Relaxed structures from a DFT study of the etch step *MoF2 + *F → MoF3(g) (the Mo is an adatom, and takes F from the terrace) on Mo(110) with 0.9 F per nm² on its terrace

They can include metastable forms and reference structures, such as a clean host or a free molecule. Learned potentials proposed many of the starting structures, and made any amorphous part.

A slab (3 F and 65 Mo atoms), relaxed in r2SCAN+rVV10 with the first 32 atoms held:
68
Lattice="10.8912 0 0 -3.6304 10.2683 0 0 0 22.5" pbc="T T F"
Mo 0.908 1.284 6
Mo 3.63 1.284 6
Mo 6.353 1.284 6
Mo 9.076 1.284 6
Mo 0 3.851 6
Mo 2.723 3.851 6
Mo 5.446 3.851 6
Mo 8.168 3.851 6
Mo -0.908 6.418 6
Mo 1.815 6.418 6
Mo 4.538 6.418 6
Mo 7.261 6.418 6
Mo -1.815 8.985 6
Mo 0.908 8.985 6
Mo 3.63 8.985 6
Mo 6.353 8.985 6
Mo 0 0 8.223
Mo 2.723 0 8.223
Mo 5.446 0 8.223
Mo 8.168 0 8.223
Mo -0.908 2.567 8.223
Mo 1.815 2.567 8.223
Mo 4.538 2.567 8.223
Mo 7.261 2.567 8.223
Mo -1.815 5.134 8.223
Mo 0.908 5.134 8.223
Mo 3.63 5.134 8.223
Mo 6.353 5.134 8.223
Mo -2.723 7.701 8.223
Mo 0 7.701 8.223
Mo 2.723 7.701 8.223
Mo 5.446 7.701 8.223
Mo 6.348 1.291 10.447
Mo 2.708 3.82 10.416
Mo 5.441 3.85 10.444
Mo 1.809 6.388 10.448
Mo 4.535 6.449 10.448
Mo -1.818 8.992 10.447
Mo 3.641 9.001 10.427
Mo 0.901 1.277 10.461
Mo 3.636 1.277 10.453
Mo 9.08 1.293 10.459
Mo -0.003 3.854 10.451
Mo 8.167 3.865 10.468
Mo -0.92 6.419 10.47
Mo 7.253 6.425 10.487
Mo 0.904 8.981 10.453
Mo 6.366 8.988 10.454
Mo 5.415 0.04 12.61
Mo 8.163 0.003 12.558
Mo 4.56 2.528 12.603
Mo 1.82 2.57 12.556
Mo 7.249 2.572 12.582
Mo 9.971 2.595 12.584
Mo -1.744 5.096 12.622
Mo 3.668 5.071 12.591
Mo 6.314 5.09 12.64
Mo 0.893 5.177 12.625
Mo -0.008 7.729 12.588
Mo 8.139 7.731 12.628
Mo 2.674 7.751 12.643
Mo -3.619 10.241 12.58
Mo -0.912 10.258 12.588
Mo 5.373 7.754 12.674
F 7.858 6.019 14.058
Mo 3.508 6.473 14.577
F 5.318 7.305 14.81
F 2.115 5.897 15.696

A slab (3 F and 65 Mo atoms), relaxed in r2SCAN+rVV10 with the first 32 atoms held:
68
Lattice="10.8912 0 0 -3.6304 10.2683 0 0 0 22.5" pbc="T T F"
Mo 0.908 1.284 6
Mo 3.63 1.284 6
Mo 6.353 1.284 6
Mo 9.076 1.284 6
Mo 0 3.851 6
Mo 2.723 3.851 6
Mo 5.446 3.851 6
Mo 8.168 3.851 6
Mo -0.908 6.418 6
Mo 1.815 6.418 6
Mo 4.538 6.418 6
Mo 7.261 6.418 6
Mo -1.815 8.985 6
Mo 0.908 8.985 6
Mo 3.63 8.985 6
Mo 6.353 8.985 6
Mo 0 0 8.223
Mo 2.723 0 8.223
Mo 5.446 0 8.223
Mo 8.168 0 8.223
Mo -0.908 2.567 8.223
Mo 1.815 2.567 8.223
Mo 4.538 2.567 8.223
Mo 7.261 2.567 8.223
Mo -1.815 5.134 8.223
Mo 0.908 5.134 8.223
Mo 3.63 5.134 8.223
Mo 6.353 5.134 8.223
Mo -2.723 7.701 8.223
Mo 0 7.701 8.223
Mo 2.723 7.701 8.223
Mo 5.446 7.701 8.223
Mo -0.023 3.823 10.418
Mo 1.815 6.42 10.442
Mo 3.649 9.02 10.426
Mo 6.358 8.977 10.442
Mo 0.912 1.28 10.453
Mo 3.627 1.284 10.451
Mo 6.348 1.283 10.474
Mo 9.067 1.285 10.474
Mo 2.718 3.857 10.457
Mo 5.44 3.86 10.454
Mo 8.161 3.863 10.453
Mo -0.903 6.414 10.466
Mo 4.534 6.422 10.464
Mo 7.262 6.418 10.453
Mo -1.806 8.979 10.455
Mo 0.902 8.984 10.463
Mo 2.75 0.004 12.586
Mo 5.404 0.039 12.614
Mo 10.874 0.01 12.584
Mo -0.889 2.581 12.56
Mo 1.813 2.551 12.597
Mo 4.471 2.619 12.58
Mo 7.227 2.602 12.629
Mo 0.883 5.122 12.598
Mo 6.365 5.107 12.585
Mo 9.06 5.127 12.596
Mo 2.724 7.708 12.586
Mo 5.445 7.714 12.589
Mo 8.164 7.706 12.576
Mo 4.604 10.218 12.595
Mo 3.68 5.099 12.729
Mo -0.057 7.744 12.715
F 6.987 0.848 14.071
Mo 1.804 6.422 14.472
F 3.399 5.305 14.895
F 0.219 7.551 14.89

A slab (3 F and 65 Mo atoms), relaxed in r2SCAN+rVV10 with the first 32 atoms held:
68
Lattice="10.8912 0 0 -3.6304 10.2683 0 0 0 22.5" pbc="T T F"
Mo 0.908 1.284 6
Mo 3.63 1.284 6
Mo 6.353 1.284 6
Mo 9.076 1.284 6
Mo 0 3.851 6
Mo 2.723 3.851 6
Mo 5.446 3.851 6
Mo 8.168 3.851 6
Mo -0.908 6.418 6
Mo 1.815 6.418 6
Mo 4.538 6.418 6
Mo 7.261 6.418 6
Mo -1.815 8.985 6
Mo 0.908 8.985 6
Mo 3.63 8.985 6
Mo 6.353 8.985 6
Mo 0 0 8.223
Mo 2.723 0 8.223
Mo 5.446 0 8.223
Mo 8.168 0 8.223
Mo -0.908 2.567 8.223
Mo 1.815 2.567 8.223
Mo 4.538 2.567 8.223
Mo 7.261 2.567 8.223
Mo -1.815 5.134 8.223
Mo 0.908 5.134 8.223
Mo 3.63 5.134 8.223
Mo 6.353 5.134 8.223
Mo -2.723 7.701 8.223
Mo 0 7.701 8.223
Mo 2.723 7.701 8.223
Mo 5.446 7.701 8.223
Mo -0.019 3.815 10.426
Mo 8.163 3.858 10.442
Mo 1.816 6.416 10.442
Mo 3.654 9.012 10.418
Mo 0.913 1.284 10.474
Mo 3.634 1.283 10.451
Mo 6.349 1.287 10.453
Mo 9.085 1.282 10.474
Mo 2.728 3.852 10.463
Mo 5.436 3.856 10.454
Mo -0.903 6.413 10.464
Mo 4.533 6.422 10.466
Mo 7.26 6.416 10.454
Mo -1.809 8.976 10.454
Mo 0.913 8.978 10.457
Mo 6.361 8.972 10.453
Mo 5.447 0.015 12.597
Mo 1.855 2.527 12.614
Mo 4.511 2.563 12.585
Mo 7.277 2.557 12.584
Mo 9.918 2.619 12.597
Mo 0.906 5.126 12.586
Mo 6.358 5.129 12.576
Mo 9.078 5.12 12.59
Mo 2.747 7.714 12.598
Mo 5.462 7.708 12.597
Mo 8.156 7.728 12.585
Mo -3.599 10.232 12.629
Mo -0.842 10.216 12.58
Mo 4.521 10.256 12.56
Mo 3.687 5.091 12.715
Mo -0.05 7.736 12.728
F 0.274 1.719 14.072
Mo 1.824 6.413 14.472
F 3.409 5.284 14.89
F 0.227 7.525 14.895

A molecule (3 F and 1 Mo atoms, net moment 3 μB), relaxed in r2SCAN+rVV10:
4
pbc="F F F"
Mo -0.001 0 0
F 1.848 -0.154 -0.047
F -0.793 1.675 -0.09
F -1.054 -1.521 0.138

A slab (3 F and 65 Mo atoms), relaxed in r2SCAN+rVV10 with the first 32 atoms held:
68
Lattice="10.8912 0 0 -3.6304 10.2683 0 0 0 22.5" pbc="T T F"
Mo 0.908 1.284 6
Mo 3.63 1.284 6
Mo 6.353 1.284 6
Mo 9.076 1.284 6
Mo 0 3.851 6
Mo 2.723 3.851 6
Mo 5.446 3.851 6
Mo 8.168 3.851 6
Mo -0.908 6.418 6
Mo 1.815 6.418 6
Mo 4.538 6.418 6
Mo 7.261 6.418 6
Mo -1.815 8.985 6
Mo 0.908 8.985 6
Mo 3.63 8.985 6
Mo 6.353 8.985 6
Mo 0 0 8.223
Mo 2.723 0 8.223
Mo 5.446 0 8.223
Mo 8.168 0 8.223
Mo -0.908 2.567 8.223
Mo 1.815 2.567 8.223
Mo 4.538 2.567 8.223
Mo 7.261 2.567 8.223
Mo -1.815 5.134 8.223
Mo 0.908 5.134 8.223
Mo 3.63 5.134 8.223
Mo 6.353 5.134 8.223
Mo -2.723 7.701 8.223
Mo 0 7.701 8.223
Mo 2.723 7.701 8.223
Mo 5.446 7.701 8.223
Mo -0.019 3.823 10.421
Mo 1.815 6.418 10.445
Mo 3.65 9.012 10.42
Mo 0.914 1.28 10.458
Mo 3.631 1.283 10.456
Mo 6.347 1.287 10.458
Mo 9.076 1.284 10.462
Mo 2.714 3.852 10.456
Mo 5.43 3.862 10.464
Mo 8.163 3.856 10.458
Mo -0.903 6.41 10.457
Mo 4.533 6.426 10.456
Mo 7.261 6.418 10.456
Mo -1.799 8.974 10.464
Mo 0.917 8.983 10.456
Mo 6.359 8.98 10.458
Mo 2.724 -0.001 12.583
Mo 5.442 0.022 12.591
Mo 8.168 0 12.568
Mo 1.819 2.545 12.591
Mo -0.908 2.567 12.568
Mo 4.538 2.567 12.583
Mo 7.255 2.572 12.588
Mo 0.88 5.094 12.592
Mo 6.353 5.135 12.583
Mo 9.053 5.13 12.591
Mo -2.723 7.701 12.583
Mo 2.75 7.741 12.593
Mo 5.468 7.706 12.591
Mo -3.624 10.264 12.588
Mo 3.63 5.134 12.725
Mo 0 7.701 12.725
Mo 1.816 6.419 14.555
F 3.467 5.256 14.804
F 0.17 7.589 14.804
F 1.822 6.427 16.45

A slab (3 F and 65 Mo atoms), relaxed in r2SCAN+rVV10 with the first 32 atoms held:
68
Lattice="10.8912 0 0 -3.6304 10.2683 0 0 0 22.5" pbc="T T F"
Mo 0.908 1.284 6
Mo 3.63 1.284 6
Mo 6.353 1.284 6
Mo 9.076 1.284 6
Mo 0 3.851 6
Mo 2.723 3.851 6
Mo 5.446 3.851 6
Mo 8.168 3.851 6
Mo -0.908 6.418 6
Mo 1.815 6.418 6
Mo 4.538 6.418 6
Mo 7.261 6.418 6
Mo -1.815 8.985 6
Mo 0.908 8.985 6
Mo 3.63 8.985 6
Mo 6.353 8.985 6
Mo 0 0 8.223
Mo 2.723 0 8.223
Mo 5.446 0 8.223
Mo 8.168 0 8.223
Mo -0.908 2.567 8.223
Mo 1.815 2.567 8.223
Mo 4.538 2.567 8.223
Mo 7.261 2.567 8.223
Mo -1.815 5.134 8.223
Mo 0.908 5.134 8.223
Mo 3.63 5.134 8.223
Mo 6.353 5.134 8.223
Mo -2.723 7.701 8.223
Mo 0 7.701 8.223
Mo 2.723 7.701 8.223
Mo 5.446 7.701 8.223
Mo 0.909 1.279 10.442
Mo 3.619 1.295 10.44
Mo -0.023 3.835 10.437
Mo 2.715 3.857 10.448
Mo -0.899 6.399 10.437
Mo 0.933 9.014 10.428
Mo 6.357 1.293 10.47
Mo 9.078 1.268 10.462
Mo 8.148 3.84 10.457
Mo 5.436 3.86 10.455
Mo 1.824 6.444 10.465
Mo 4.537 6.424 10.456
Mo 7.275 6.409 10.469
Mo -1.814 8.979 10.454
Mo 3.645 8.974 10.466
Mo 6.361 8.976 10.459
Mo 5.454 0.043 12.524
Mo 2.684 0.061 12.587
Mo 1.838 2.532 12.6
Mo 9.993 2.537 12.558
Mo 4.519 2.584 12.59
Mo 7.26 2.565 12.565
Mo 0.89 5.069 12.637
Mo 3.638 5.118 12.6
Mo 6.312 5.143 12.593
Mo -2.646 7.679 12.632
Mo 5.443 7.7 12.589
Mo 0.007 7.793 12.589
Mo 7.263 10.239 12.587
Mo 4.543 10.253 12.587
Mo 9.035 5.125 12.692
Mo 2.738 7.642 12.664
F 1.268 7.772 14.405
Mo -0.224 6.199 14.53
F 9.115 4.99 14.864
F 0.586 5.867 16.213
